Relaxed point defects in Li3MgAl7ZnTe8Sb4 (P1)

Each is one defect in a periodic cell, named by the atoms that it adds and removes. Nearby atoms may have rearranged, and its site needn't be the most stable one. Unless it was free, the lattice is the bulk crystal's, which may come from another functional.

Sb in place of one Li atom (Al14Li5Mg2Sb9Te16Zn2, charge +1, atomic moments summing to 0.4 μB), loosely relaxed in r2SCAN+rVV10:
48
Lattice="-8.6227 -0.0005 7.1721 8.6242 -0.0066 7.174 2.1654 11.4946 -0.0055" pbc="T T T"
Sb 2.131 5.191 2.466
Te -0.033 8.927 2.546
Te 4.289 8.898 2.543
Te -0.013 1.298 2.589
Al 2.161 2.675 3.321
Al 4.34 6.401 3.327
Zn -2.189 2.711 3.407
Al -0.043 6.436 3.366
Li -2.22 10.215 3.457
Li 2.143 10.202 3.494
Te 2.023 2.688 6.002
Sb -4.188 6.391 6.005
Sb -0.028 6.442 6.041
Sb 4.288 6.48 6.007
Te -1.985 2.575 6.066
Te 6.336 2.809 6.122
Te -6.347 2.962 6.082
Te -2.155 10.229 6.203
Te 6.443 10.197 6.207
Te 2.125 10.28 6.235
Al -2.116 5.041 6.95
Al 2.149 5.193 6.912
Al 6.386 5.23 7.032
Al -6.447 5.419 6.977
Mg -4.257 1.423 7.105
Mg 4.22 1.377 7.129
Al 8.481 8.742 7.138
Al -4.161 8.759 7.14
Al 0.022 8.894 7.071
Al 4.229 8.903 7.059
Li 0.03 1.312 7.377
Sb -2.168 5.104 9.606
Sb 2.138 5.158 9.6
Sb 6.466 5.122 9.668
Te -0.033 8.918 9.675
Te 4.299 8.878 9.662
Te -4.303 1.337 9.867
Te 4.254 1.339 9.893
Te 0.002 1.314 10.106
Al -0.052 6.42 10.464
Al 4.319 6.402 10.493
Al 2.135 2.718 10.618
Li -2.182 10.212 10.63
Li 2.156 10.162 10.571
Zn -2.157 2.75 10.651
Sb -0.099 6.374 13.167
Te 2.156 9.55 13.255
Sb 0.037 0.854 14.078

Sb in place of one Li atom (Al14Li5Mg2Sb9Te16Zn2, charge -1, atomic moments summing to 0.5 μB), loosely relaxed in r2SCAN+rVV10:
48
Lattice="-8.6227 -0.0005 7.1721 8.6242 -0.0066 7.174 2.1654 11.4946 -0.0055" pbc="T T T"
Sb 1.993 5.019 2.505
Te 4.208 8.635 2.484
Te -0.041 8.945 2.516
Te -0.183 1.258 2.648
Al 4.293 6.149 3.302
Al -0.057 6.464 3.341
Al 2.039 2.419 3.423
Li 2.185 10.16 3.436
Zn -2.193 2.716 3.459
Te -6.488 2.622 6.035
Sb -4.285 6.3 6.034
Sb 4.346 6.323 5.998
Sb -0.011 6.353 6.037
Te -2.17 2.546 6.089
Te 2.11 2.605 6.069
Te -2.143 10.007 6.078
Te 6.505 10.057 6.076
Te 6.619 2.599 6.167
Te 2.174 10.097 6.172
Al 2.171 5.119 6.938
Mg 4.348 1.241 6.99
Al -2.132 5.014 6.989
Al -6.469 5.102 6.991
Al 6.496 5.093 6.982
Al 4.328 8.79 7.015
Li -0.024 1.235 7.07
Al -4.326 8.741 7.067
Al 0.044 8.798 7.111
Al 8.657 8.824 7.091
Mg -4.38 1.124 7.22
Li 8.721 1.197 7.167
Te -4.022 2.56 9.609
Sb 2.127 5.146 9.626
Sb 6.472 5.108 9.644
Te 4.233 8.823 9.637
Sb -1.966 5.222 9.655
Te -0.191 9.098 9.688
Sb -5.329 0.033 9.842
Te 0.104 1.248 9.782
Te 4.294 1.349 9.779
Al 4.329 6.347 10.503
Al 0.068 6.639 10.507
Li 6.364 10.21 10.517
Al 2.145 2.636 10.552
Li 2.105 10.167 10.627
Zn -1.635 2.874 10.772
Sb 0.021 6.39 13.202
Te 2.194 10.103 13.366

Sb in place of one Li atom (Al14Li5Mg2Sb9Te16Zn2, charge -3, atomic moments summing to 0.4 μB), loosely relaxed in r2SCAN+rVV10:
48
Lattice="-8.6227 -0.0005 7.1721 8.6242 -0.0066 7.174 2.1654 11.4946 -0.0055" pbc="T T T"
Sb 2.162 4.935 2.344
Te 0.049 8.812 2.444
Te 4.261 8.735 2.594
Al 2.051 2.241 2.721
Al 4.31 6.225 3.336
Al 0.036 6.287 3.286
Li 2.177 10.233 3.327
Li -2.085 10.209 3.409
Zn -2.372 2.829 3.666
Te -0.208 1.361 3.759
Sb -0.022 6.3 5.999
Sb 4.367 6.353 6.023
Te 2.29 2.81 6.067
Te -2.003 10.231 6.139
Sb -4.228 6.806 6.16
Te 2.185 10.046 6.225
Te 6.415 10.21 6.204
Te 6.824 2.516 6.276
Te -2.473 2.733 6.318
Li -0.02 1.452 6.77
Al -6.377 5.384 6.839
Al 6.44 4.969 7.008
Al -2.273 5.21 7.037
Al 2.198 5.194 7.007
Al 0.03 8.755 6.999
Al 8.55 8.813 6.992
Mg 4.422 1.475 7.067
Al 4.325 8.786 7.056
Al -4.445 9.531 7.226
Mg -4.713 1.292 7.321
Sb -7.53 0.528 7.992
Te 0.065 1.421 9.609
Te -0.063 8.877 9.607
Sb -2.106 5.055 9.698
Sb 6.417 5.127 9.684
Sb 2.197 5.265 9.667
Te 4.361 8.915 9.653
Te 4.306 1.334 9.833
Te -4.09 1.302 10.047
Li 2.136 10.308 10.251
Al 2.157 2.726 10.416
Al -0.039 6.432 10.553
Li -2.237 10.163 10.606
Al 4.362 6.488 10.664
Zn -1.938 2.685 10.804
Te 1.932 9.766 12.877
Te 2.12 2.95 13.002
Sb -0.124 6.364 13.23

Sb in place of one Zn atom (Al14Li6Mg2Sb9Te16Zn, charge +3), relaxed in r2SCAN+rVV10:
48
Lattice="-8.6227 -0.0005 7.1721 8.6242 -0.0066 7.174 2.1654 11.4946 -0.0055" pbc="T T T"
Sb 2.119 5.136 2.441
Te 0.001 8.925 2.536
Te 4.295 8.866 2.498
Te -0.016 1.297 2.622
Al -0.05 6.436 3.297
Al 1.985 2.71 3.445
Al 4.197 6.432 3.408
Zn -2.119 2.693 3.469
Li -2.186 10.167 3.464
Li 2.163 10.203 3.494
Sb -4.32 6.429 5.988
Sb -0.01 6.421 5.984
Te -6.551 2.697 6.077
Te -2.075 2.653 6.133
Te 2.096 2.685 6.076
Sb 4.284 6.446 6.06
Te 6.543 2.693 6.217
Te -2.166 10.147 6.206
Te 6.468 10.141 6.197
Te 2.144 10.204 6.215
Al -2.171 5.148 6.85
Al -6.448 5.191 6.947
Al 2.127 5.181 6.939
Mg -4.31 1.344 6.971
Al 6.45 5.267 7
Al 0.034 8.85 7.039
Li 8.7 1.204 7.114
Li -0.003 1.283 7.079
Mg 4.24 1.281 7.111
Al -4.354 8.85 7.061
Al 4.255 8.893 7.092
Al 8.66 8.882 7.118
Sb 2.165 5.122 9.608
Sb 6.452 5.078 9.649
Sb -2.164 5.368 9.572
Te -0.047 8.847 9.65
Te 4.276 8.911 9.69
Te -4.448 1.281 9.836
Te 0.086 1.26 9.829
Te 4.312 1.298 9.879
Al 4.326 6.421 10.475
Sb -2.156 2.726 10.596
Al 2.231 2.701 10.628
Al 0.097 6.426 10.587
Li -2.169 10.092 10.666
Li 2.09 10.086 10.695
Sb 0.006 6.439 13.24
Te 2.151 10.166 13.377

Li in place of one Te atom (Al14Li7Mg2Sb8Te15Zn2, charge +1), relaxed in r2SCAN+rVV10:
48
Lattice="-8.6227 -0.0005 7.1721 8.6242 -0.0066 7.174 2.1654 11.4946 -0.0055" pbc="T T T"
Sb 2.246 5.168 2.382
Te 0.144 1.317 2.605
Te 0.086 8.93 2.562
Al 4.417 6.729 2.853
Li 2.606 9.919 3.124
Zn -2.042 2.772 3.31
Al 0.047 6.379 3.291
Al 2.254 2.681 3.4
Li -2.279 10.044 3.542
Li -1.773 0.087 4.259
Sb 4.408 6.494 5.717
Te -2.031 2.508 6.011
Te -6.481 2.59 6.004
Te 2.178 2.678 6.048
Sb -4.212 6.287 6.009
Sb 0.047 6.333 5.982
Te 6.602 2.649 6.081
Te 2.2 10.102 6.055
Te 6.558 10.127 6.148
Te -2.218 9.973 6.4
Al 2.311 5.214 6.828
Al 6.481 5.163 6.827
Al -2.068 4.997 6.919
Al -6.418 5.08 6.879
Al 4.366 8.802 7.005
Li 0.096 1.218 7.108
Li 8.671 1.182 7.066
Mg -4.278 1.272 7.08
Mg 4.406 1.334 7.056
Al 0.088 8.77 7.063
Al 8.729 8.788 7.085
Al -4.251 8.431 7.635
Sb 2.272 5.083 9.549
Sb 6.502 5.167 9.527
Sb -2.12 5.096 9.57
Te 4.24 8.855 9.609
Te 0.066 8.859 9.682
Te -4.259 1.289 9.85
Te 0.063 1.271 9.809
Te 4.413 1.23 9.855
Al 0.063 6.337 10.421
Al 2.2 2.583 10.517
Al 4.38 6.393 10.489
Li -2.156 10.124 10.533
Zn -2.058 2.684 10.606
Li 2.205 10.224 10.848
Sb 0.066 6.368 13.131
Te 2.402 9.945 13.661

Li in place of one Te atom (Al14Li7Mg2Sb8Te15Zn2, charge +3), relaxed in r2SCAN+rVV10:
48
Lattice="-8.6227 -0.0005 7.1721 8.6242 -0.0066 7.174 2.1654 11.4946 -0.0055" pbc="T T T"
Sb 2.155 5.069 2.436
Te 0.235 8.916 2.543
Te 0.052 1.207 2.672
Al 2.156 2.566 3.424
Zn -2.028 2.746 3.408
Al 0.044 6.414 3.351
Li 2.552 10.042 3.409
Al 4.406 5.844 3.534
Li -1.996 0.126 4.402
Al -4.234 8.883 5.765
Sb -4.204 6.28 5.96
Sb 0.074 6.355 6.015
Te -2.009 2.616 6.081
Te 2.16 2.624 6.063
Te 6.621 2.624 6.062
Te -6.476 2.676 6.062
Sb 4.403 6.389 6.126
Te -1.96 10.221 6.078
Te 2.252 10.129 6.209
Te 6.556 10.142 6.334
Al 6.58 5.072 6.945
Al -6.411 5.164 6.926
Al -2.051 5.096 6.965
Al 2.216 5.1 6.954
Mg -4.267 1.42 7.108
Mg 4.418 1.403 7.117
Al 0.112 8.77 7.059
Al 8.784 8.795 7.089
Li 0.081 1.268 7.153
Li 8.7 1.357 7.166
Al 4.376 8.855 7.157
Sb -2.024 5.029 9.617
Sb 2.165 5.002 9.609
Sb 6.6 5.093 9.582
Te -0.105 8.838 9.647
Te 0.066 1.208 9.809
Te 4.202 8.724 9.837
Te -4.285 1.301 9.856
Te 4.393 1.311 9.883
Li 6.475 10.096 10.376
Al 4.376 6.145 10.457
Al 0.07 6.37 10.503
Al 2.142 2.539 10.588
Zn -2.027 2.586 10.595
Li 2.01 10.185 10.691
Li -2.001 10.305 10.798
Sb 0.064 6.393 13.179
Te 2.251 10.237 13.444

Li in place of one Te atom (Al14Li7Mg2Sb8Te15Zn2, charge -1), relaxed in r2SCAN+rVV10:
48
Lattice="-8.6227 -0.0005 7.1721 8.6242 -0.0066 7.174 2.1654 11.4946 -0.0055" pbc="T T T"
Sb 2.31 5.123 2.484
Te 0.208 8.854 2.467
Te 0.088 1.19 2.674
Li 2.825 9.538 3.111
Al 4.324 6.925 3.216
Al 0.09 6.324 3.333
Al 2.205 2.612 3.382
Zn -2.024 2.714 3.422
Li 0.375 11.299 4.29
Sb 0.077 6.349 6.037
Sb 4.406 6.313 5.958
Te -1.829 10.235 5.969
Te 2.172 2.64 6.062
Te 6.602 2.613 6.092
Te -6.424 2.668 6.096
Te -2 2.667 6.108
Sb -4.204 6.595 6.143
Te 2.324 10.063 6.108
Te 6.519 10.057 6.091
Mg 4.398 1.268 7.026
Al 2.271 5.142 6.985
Al 6.512 5.085 6.99
Al -6.332 5.205 6.969
Al -2.127 5.163 7.009
Al 0.146 8.817 7.018
Al 8.761 8.816 6.981
Li 0.091 1.218 7.118
Li 8.675 1.2 7.103
Mg -4.187 1.314 7.104
Al 4.411 8.7 7.072
Al -4.113 9.052 7.652
Te -0.119 8.839 9.636
Sb -2.273 5.146 9.67
Sb 2.214 5.089 9.677
Sb 6.511 5.123 9.66
Te 4.239 8.837 9.666
Te 0.045 1.313 9.82
Te 4.38 1.294 9.828
Te -4.301 1.166 9.884
Li -2.637 9.781 10.213
Li 6.479 10.063 10.411
Al -0.038 6.31 10.473
Al 2.171 2.59 10.603
Zn -2.127 2.698 10.585
Al 4.372 6.381 10.626
Li 2.068 10.198 10.653
Sb 0.055 6.334 13.192
Te 2.249 10.107 13.37

Li in place of one Te atom (Al14Li7Mg2Sb8Te15Zn2, charge -3), relaxed in r2SCAN+rVV10:
48
Lattice="-8.6227 -0.0005 7.1721 8.6242 -0.0066 7.174 2.1654 11.4946 -0.0055" pbc="T T T"
Sb 2.127 5.123 2.538
Te -0.098 8.947 2.465
Te -0.002 1.329 2.686
Te 4.237 8.871 2.665
Al -0.071 6.487 3.352
Al 2.085 2.628 3.535
Zn -2.157 2.701 3.465
Al 4.309 6.343 3.508
Li -2.194 10.203 3.592
Li 2.025 10.238 3.604
Li 6.324 10.119 4.832
Te -6.485 2.649 6.111
Sb -4.348 6.442 6.103
Sb -0.005 6.441 6.088
Te 2.216 2.591 6.171
Te 6.444 2.636 6.223
Te -2.066 2.701 6.157
Sb 4.294 6.505 6.17
Sb 8.577 6.563 6.179
Te 2.33 10.146 6.334
Te -2.129 10.122 6.364
Al 7.866 9.313 6.932
Mg 4.4 0.644 6.972
Al 2.178 5.128 6.961
Al 6.451 5.149 6.973
Al -6.561 5.185 6.987
Al -2.177 5.192 7.038
Al 4.967 9.134 6.993
Li 0.039 1.265 7.14
Li 8.601 1.262 7.117
Al -4.5 8.905 7.14
Mg -4.259 1.387 7.158
Al 0.216 8.889 7.151
Li -2.18 10.161 9.061
Sb -2.18 5.099 9.712
Sb 2.141 5.124 9.687
Sb 6.445 5.111 9.681
Te 4.343 8.906 9.677
Te 0.038 8.876 9.828
Te 0.011 1.331 9.868
Te 4.307 1.296 9.865
Te -4.323 1.268 9.975
Al 4.325 6.45 10.545
Al 2.164 2.616 10.604
Al -0.038 6.342 10.685
Zn -2.077 2.699 10.773
Li 2.252 10.242 10.786
Te 2.021 10.144 13.504

Li in place of one Te atom (Al14Li7Mg2Sb8Te15Zn2, charge -2, atomic moments summing to 0.3 μB), loosely relaxed in r2SCAN+rVV10:
48
Lattice="-8.6227 -0.0005 7.1721 8.6242 -0.0066 7.174 2.1654 11.4946 -0.0055" pbc="T T T"
Sb 2.137 5.116 2.546
Te -0.071 8.924 2.453
Te 0.005 1.328 2.699
Te 4.251 8.872 2.687
Al -0.059 6.47 3.354
Al 2.093 2.622 3.54
Zn -2.148 2.692 3.465
Al 4.319 6.34 3.506
Li -2.192 10.167 3.557
Li 2.022 10.233 3.566
Li 6.415 10.036 4.817
Te -6.506 2.684 6.112
Sb -4.327 6.435 6.095
Sb -0.013 6.406 6.09
Te 2.219 2.614 6.181
Te 6.428 2.625 6.23
Te -2.081 2.673 6.153
Sb 8.568 6.538 6.165
Sb 4.315 6.558 6.169
Te 2.121 10.17 6.303
Te -2.162 10.131 6.352
Al 4.71 9.268 6.917
Al 8.172 9.285 6.898
Mg 4.369 0.674 7.009
Al -6.534 5.211 7.006
Al -2.179 5.151 7.042
Al 2.203 5.161 6.984
Al 6.431 5.15 7.006
Li 0.032 1.284 7.15
Li 8.608 1.297 7.142
Mg -4.287 1.408 7.184
Al 0.108 8.832 7.189
Al -4.444 8.857 7.187
Li -2.188 10.184 9.062
Te 4.326 8.914 9.633
Sb -2.181 5.082 9.716
Sb 2.148 5.13 9.695
Sb 6.442 5.109 9.698
Te 0.014 1.331 9.872
Te 4.313 1.277 9.856
Te 0.011 8.881 9.857
Te -4.317 1.259 10.006
Al 4.324 6.466 10.531
Al 2.163 2.615 10.597
Al -0.045 6.336 10.667
Zn -2.074 2.689 10.775
Li 2.262 10.239 10.753
Te 2.157 10.176 13.484

Li in place of one Sb atom (Al14Li7Mg2Sb7Te16Zn2, charge +2), relaxed in r2SCAN+rVV10:
48
Lattice="-8.6227 -0.0005 7.1721 8.6242 -0.0066 7.174 2.1654 11.4946 -0.0055" pbc="T T T"
Sb 2.467 5.248 2.521
Te 0.04 9.054 2.483
Te 4.356 8.809 2.582
Sb -2.138 5.267 2.678
Te 0.048 1.433 2.772
Al 0.205 6.597 3.291
Al 5.014 6.364 3.421
Li -2.189 10.25 3.426
Al 2.134 2.788 3.484
Li 2.238 10.266 3.517
Zn -2.081 2.744 3.55
Al -2.152 5.142 5.567
Sb -4.414 6.436 6.003
Sb 0.093 6.458 5.961
Te -6.579 2.666 6.129
Te 2.139 2.667 6.13
Sb 4.34 6.385 6.09
Te -2.169 10.066 6.176
Te 2.113 10.147 6.247
Te 6.453 10.197 6.169
Te -2.078 2.669 6.323
Te 6.558 2.652 6.337
Mg -4.365 1.226 6.954
Al -6.519 5.15 7.01
Al 2.143 5.135 7.02
Li 0.07 1.241 7.132
Al 6.441 5.157 7.146
Al 4.282 8.861 7.074
Al 8.638 8.887 7.057
Mg 4.31 1.326 7.223
Al -4.336 8.836 7.157
Al 0.003 8.833 7.155
Li 8.649 1.205 7.265
Li -3.662 4.069 8.299
Sb 1.815 5.195 9.691
Te 4.271 8.944 9.678
Te 0.043 1.323 9.826
Te -4.271 1.581 9.781
Te -0.097 8.8 9.752
Te 4.316 1.456 9.995
Al 4.086 6.485 10.48
Li -2.181 10.364 10.526
Al 2.095 2.726 10.641
Al -0.67 6.322 10.559
Li 2.095 10.178 10.66
Zn -2.029 2.219 10.989
Sb -0.081 6.397 13.261
Te 2.191 10.154 13.396

Li in place of one Sb atom (Al14Li7Mg2Sb7Te16Zn2, charge +4), relaxed in r2SCAN+rVV10:
48
Lattice="-8.6227 -0.0005 7.1721 8.6242 -0.0066 7.174 2.1654 11.4946 -0.0055" pbc="T T T"
Sb 2.164 5.118 2.449
Te 4.456 8.918 2.502
Te 0.1 9.063 2.541
Te -0.007 1.424 2.777
Al 0.06 6.596 3.283
Li -2.159 10.23 3.399
Al 2.106 2.674 3.531
Li 2.3 10.317 3.481
Zn -2.091 2.746 3.625
Al 3.826 6.745 3.625
Al -2.16 5.077 5.565
Sb -4.399 6.401 5.998
Sb 0.061 6.409 5.957
Te 2.185 2.636 6.149
Te -2.16 9.999 6.146
Te -6.566 2.643 6.184
Sb 4.299 6.427 6.193
Sb 8.541 6.461 6.152
Te 2.142 10.123 6.193
Te 6.595 2.589 6.282
Te 6.449 10.197 6.251
Te -2.051 2.645 6.37
Mg -4.329 1.142 6.884
Al -6.541 5.159 6.932
Al 2.115 5.107 6.977
Al 6.433 5.065 7.009
Li 0.115 1.188 7.087
Al -4.369 8.825 7.065
Al 0.041 8.809 7.07
Al 8.653 8.951 7.13
Al 4.272 8.915 7.164
Li 8.664 1.162 7.291
Mg 4.356 1.325 7.288
Li -3.955 3.918 8.093
Sb 2.152 5.066 9.646
Te -4.301 1.557 9.739
Te -0.14 8.906 9.68
Te 0.06 1.377 9.771
Sb 6.497 5.218 9.751
Te 4.24 8.984 9.751
Te 4.357 1.414 10.051
Al 4.262 6.505 10.469
Li 2.058 10.28 10.62
Al 2.131 2.624 10.718
Li -2.153 10.439 10.713
Al 0.459 6.696 10.754
Zn -2.056 2.148 10.931
Te 2.172 10.151 13.343

Li in place of one Sb atom (Al14Li7Mg2Sb7Te16Zn2, charge -2), loosely relaxed in r2SCAN+rVV10:
48
Lattice="-8.6227 -0.0005 7.1721 8.6242 -0.0066 7.174 2.1654 11.4946 -0.0055" pbc="T T T"
Li 0.471 4.163 1.569
Sb -1.982 5.279 2.525
Al 2.783 5.578 2.527
Te 3.976 8.311 2.487
Te -0.054 9.054 2.557
Te 0.359 1.663 2.721
Al 0.379 6.512 3.333
Li 2.27 10.336 3.325
Zn -1.935 2.853 3.504
Al 2.63 3.098 3.479
Li -2.24 10.301 3.535
Sb 4.384 6.423 5.909
Sb -4.109 6.464 5.922
Te 6.665 2.703 6.15
Te -6.383 2.806 6.129
Te 2.248 2.769 6.139
Sb 0.071 6.425 6.068
Te -1.984 2.674 6.158
Te 2.15 10.189 6.198
Te 6.446 10.185 6.21
Te -2.191 10.214 6.328
Al 6.47 5.211 7.026
Li 0.148 1.319 7.149
Mg 4.445 1.406 7.135
Al -2.053 5.146 7.105
Al 2.3 5.276 7.052
Al -6.217 5.369 7.075
Al -4.388 8.801 7.132
Al 4.265 8.781 7.076
Al 0.027 8.854 7.118
Al 8.626 8.87 7.119
Li 8.767 1.307 7.169
Mg -4.206 1.435 7.23
Sb -2.481 5.115 9.726
Sb 2.123 5.194 9.713
Te -0.101 8.875 9.738
Te 4.256 8.955 9.686
Te 0.194 1.322 9.873
Te 4.487 1.434 9.926
Te -4.178 1.237 9.992
Al -0.223 6.326 10.522
Al 4.374 6.455 10.456
Zn -1.94 2.732 10.568
Al 2.266 2.705 10.628
Li -2.486 9.956 10.569
Li 2.079 10.224 10.673
Sb 0.075 6.417 13.239
Te 2.148 10.201 13.418

Li in place of one Sb atom (Al14Li7Mg2Sb7Te16Zn2, charge -4), loosely relaxed in r2SCAN+rVV10:
48
Lattice="-8.6227 -0.0005 7.1721 8.6242 -0.0066 7.174 2.1654 11.4946 -0.0055" pbc="T T T"
Te 0.003 8.809 2.551
Te 4.231 8.785 2.566
Te 0.054 1.497 2.723
Al 1.887 3.617 3.006
Al 3.398 6.021 3.029
Al 0.601 6.06 3.039
Zn -2.118 2.791 3.415
Li 2.144 10.334 3.356
Sb 0.024 6.386 5.94
Sb 4.22 6.403 5.922
Te 2.075 2.769 5.979
Te 6.477 2.719 6.098
Te -6.517 2.715 6.17
Te -2.189 2.735 6.158
Sb -4.487 6.344 6.166
Te -2.182 10.046 6.188
Te 2.114 10.208 6.233
Te 6.417 10.2 6.238
Al 6.365 5.224 7.025
Al -2.155 5.285 7.037
Mg -4.349 1.201 7.053
Li 0.008 1.423 7.116
Mg 4.219 1.476 7.096
Al 2.138 5.169 7.057
Al 0.042 8.763 7.09
Al 4.225 8.788 7.07
Al 8.608 8.833 7.129
Li 8.578 1.351 7.198
Al -4.419 8.793 7.161
Al -6.676 5.282 7.958
Li -4.381 3.826 8.499
Sb 2.135 5.145 9.737
Sb 6.56 5.227 9.704
Sb -2.356 5.276 9.731
Te -0.028 8.892 9.718
Te 4.233 8.875 9.707
Te -4.428 1.441 9.822
Te -0.019 1.391 9.847
Te 4.283 1.36 9.893
Zn -2.195 2.786 10.547
Al -0.097 6.372 10.608
Al 4.359 6.375 10.639
Li 6.46 10.165 10.557
Li -2.264 10.254 10.555
Al 2.105 2.651 10.712
Li 2.121 10.285 10.654
Sb 0.017 6.37 13.306
Te 2.113 10.195 13.409

Li in place of one Sb atom (Al14Li7Mg2Sb7Te16Zn2, charge +1, atomic moments summing to 0.4 μB), relaxed in r2SCAN+rVV10:
48
Lattice="-8.6227 -0.0005 7.1721 8.6242 -0.0066 7.174 2.1654 11.4946 -0.0055" pbc="T T T"
Te 0.036 9.029 2.512
Sb 2.406 5.278 2.555
Te 4.391 8.763 2.592
Sb -2.202 5.223 2.695
Te 0.044 1.38 2.778
Al 5.061 6.23 3.288
Al 0.134 6.534 3.281
Zn -2.098 2.709 3.521
Al 2.1 2.804 3.468
Li 2.269 10.212 3.511
Al -2.15 5.212 5.585
Sb 4.368 6.381 6.012
Sb -4.432 6.453 6.022
Sb 0.112 6.478 5.972
Te -6.57 2.693 6.12
Te 2.135 2.681 6.123
Te -2.159 10.09 6.183
Te 6.465 10.195 6.185
Te -2.084 2.709 6.303
Te 6.555 2.691 6.339
Te 2.131 10.169 6.254
Mg -4.355 1.26 6.961
Al 2.184 5.163 7.007
Li 0.055 1.268 7.137
Al -6.535 5.169 7.061
Al 4.286 8.833 7.055
Al 8.654 8.884 7.087
Mg 4.312 1.336 7.21
Al 6.45 5.215 7.16
Al 0.017 8.848 7.167
Al -4.326 8.85 7.178
Li 8.651 1.235 7.262
Li -3.667 4.132 8.324
Sb 1.811 5.2 9.68
Te 4.273 8.89 9.667
Te 0.028 1.326 9.843
Te -4.289 1.581 9.791
Te -0.056 8.817 9.758
Te 4.286 1.41 9.985
Al -0.651 6.292 10.535
Al 4.058 6.425 10.491
Li -2.166 10.343 10.533
Al 2.092 2.736 10.627
Li 6.419 10.205 10.594
Li 2.125 10.174 10.67
Zn -2.047 2.273 10.981
Sb -0.058 6.414 13.269
Te 2.197 10.175 13.42

Li in place of one Sb atom (Al14Li7Mg2Sb7Te16Zn2, charge +3, atomic moments summing to 0.3 μB), relaxed in r2SCAN+rVV10:
48
Lattice="-8.6227 -0.0005 7.1721 8.6242 -0.0066 7.174 2.1654 11.4946 -0.0055" pbc="T T T"
Sb 2.219 5.163 2.492
Te 4.288 8.829 2.546
Te 0.009 9.072 2.509
Sb -2.096 5.221 2.62
Te -0.016 1.369 2.786
Al 0.114 6.613 3.288
Al 4.488 6.348 3.36
Al 2.071 2.704 3.485
Li 2.206 10.251 3.532
Zn -2.098 2.736 3.586
Al -2.154 5.136 5.639
Sb -4.413 6.429 6.022
Sb 0.093 6.447 5.962
Te -6.611 2.643 6.14
Te 2.146 2.651 6.122
Sb 4.339 6.408 6.058
Sb 8.566 6.427 6.164
Te -2.161 10.06 6.179
Te 2.14 10.162 6.242
Te 6.454 10.194 6.2
Te 6.565 2.622 6.323
Te -2.083 2.671 6.343
Mg -4.372 1.226 6.947
Al 2.175 5.132 6.935
Al -6.519 5.123 6.994
Li 0.072 1.244 7.108
Al 6.407 5.114 7.071
Al 0.035 8.838 7.092
Al -4.352 8.851 7.127
Al 4.285 8.867 7.086
Al 8.657 8.939 7.093
Mg 4.314 1.321 7.249
Li 8.635 1.172 7.292
Li -3.716 4.124 8.341
Sb 2.156 5.086 9.622
Te -0.197 8.885 9.704
Te 4.218 8.945 9.688
Te 0.014 1.384 9.788
Te -4.313 1.559 9.772
Te 4.33 1.404 10.018
Al 4.276 6.488 10.49
Li 6.39 10.224 10.609
Li 2.042 10.257 10.607
Li -2.309 10.384 10.619
Al 2.112 2.636 10.678
Al 0.372 6.636 10.742
Zn -2.081 2.212 10.972
Te 2.184 10.164 13.345

Li in place of one Sb atom (Al14Li7Mg2Sb7Te16Zn2, charge -1, atomic moments summing to 0.4 μB), loosely relaxed in r2SCAN+rVV10:
48
Lattice="-8.6227 -0.0005 7.1721 8.6242 -0.0066 7.174 2.1654 11.4946 -0.0055" pbc="T T T"
Li 0.107 3.88 0.897
Sb -1.976 5.265 2.525
Al 2.813 5.583 2.55
Te 4.065 8.266 2.505
Te 0.042 9.014 2.579
Te 0.361 1.732 2.69
Al 0.343 6.466 3.35
Li 2.349 10.359 3.325
Zn -1.951 2.845 3.519
Al 2.582 3.117 3.534
Li -2.172 10.268 3.555
Sb 4.337 6.437 5.891
Sb -4.136 6.482 5.909
Sb 0.069 6.428 6.084
Te -1.983 2.689 6.178
Te 2.236 2.747 6.179
Te 6.664 2.72 6.213
Te -6.389 2.833 6.176
Te 2.175 10.213 6.193
Te 6.478 10.184 6.221
Te -2.168 10.225 6.344
Al 6.402 5.263 7.024
Li 8.785 1.198 7.143
Al -2.099 5.171 7.053
Al 2.278 5.256 7.061
Al -6.229 5.408 7.114
Al -4.343 8.804 7.146
Al 4.283 8.807 7.068
Al 0.059 8.876 7.114
Al 8.641 8.863 7.138
Li 0.126 1.317 7.19
Mg 4.438 1.39 7.186
Mg -4.202 1.443 7.252
Sb -2.432 5.097 9.709
Sb 2.132 5.208 9.72
Te -0.067 8.908 9.738
Te 4.299 8.98 9.679
Te 0.166 1.374 9.913
Te -4.202 1.285 10.022
Te 4.474 1.429 9.972
Al 4.387 6.484 10.441
Al -0.189 6.383 10.538
Li -2.436 9.986 10.587
Zn -1.991 2.706 10.659
Al 2.262 2.728 10.663
Li 2.119 10.244 10.672
Sb 0.052 6.415 13.256
Te 2.171 10.151 13.414

Li in place of one Sb atom (Al14Li7Mg2Sb7Te16Zn2, charge -3, atomic moments summing to 0.3 μB), loosely relaxed in r2SCAN+rVV10:
48
Lattice="-8.6227 -0.0005 7.1721 8.6242 -0.0066 7.174 2.1654 11.4946 -0.0055" pbc="T T T"
Li 0.4 3.978 1.518
Te 4.165 8.607 2.496
Sb -1.966 5.279 2.551
Al 2.811 5.434 2.603
Te 0.015 8.967 2.554
Te 0.209 1.497 2.703
Al 0.475 6.395 3.316
Al 2.434 2.991 3.413
Li 2.275 10.296 3.366
Zn -1.989 2.833 3.484
Li -2.163 10.259 3.47
Sb 4.375 6.435 5.895
Sb -4.155 6.515 5.975
Te 2.21 2.741 6.128
Te -6.393 2.809 6.143
Sb 0.072 6.423 6.065
Te -2.001 2.72 6.155
Te 6.65 2.739 6.16
Te -2.103 10.243 6.248
Te 2.192 10.203 6.223
Te 6.49 10.183 6.228
Al 2.296 5.262 7.043
Li 8.738 1.27 7.133
Mg 4.429 1.416 7.118
Al -2.086 5.2 7.121
Al 6.458 5.257 7.05
Al 4.303 8.778 7.086
Al 0.068 8.855 7.109
Al 8.679 8.859 7.117
Li 0.11 1.336 7.176
Mg -4.201 1.437 7.217
Al -6.243 5.375 7.186
Al -4.307 8.901 7.158
Sb -2.567 5.208 9.743
Sb 2.135 5.197 9.713
Te -0.047 8.866 9.726
Te 4.293 8.939 9.698
Te 0.112 1.37 9.894
Te 4.426 1.423 9.913
Te -4.209 1.261 9.978
Al -0.231 6.307 10.504
Al 4.385 6.43 10.5
Al 2.22 2.71 10.64
Zn -2.028 2.816 10.575
Li -2.373 10.066 10.557
Li 2.112 10.233 10.636
Sb 0.08 6.413 13.235
Te 2.177 10.196 13.371
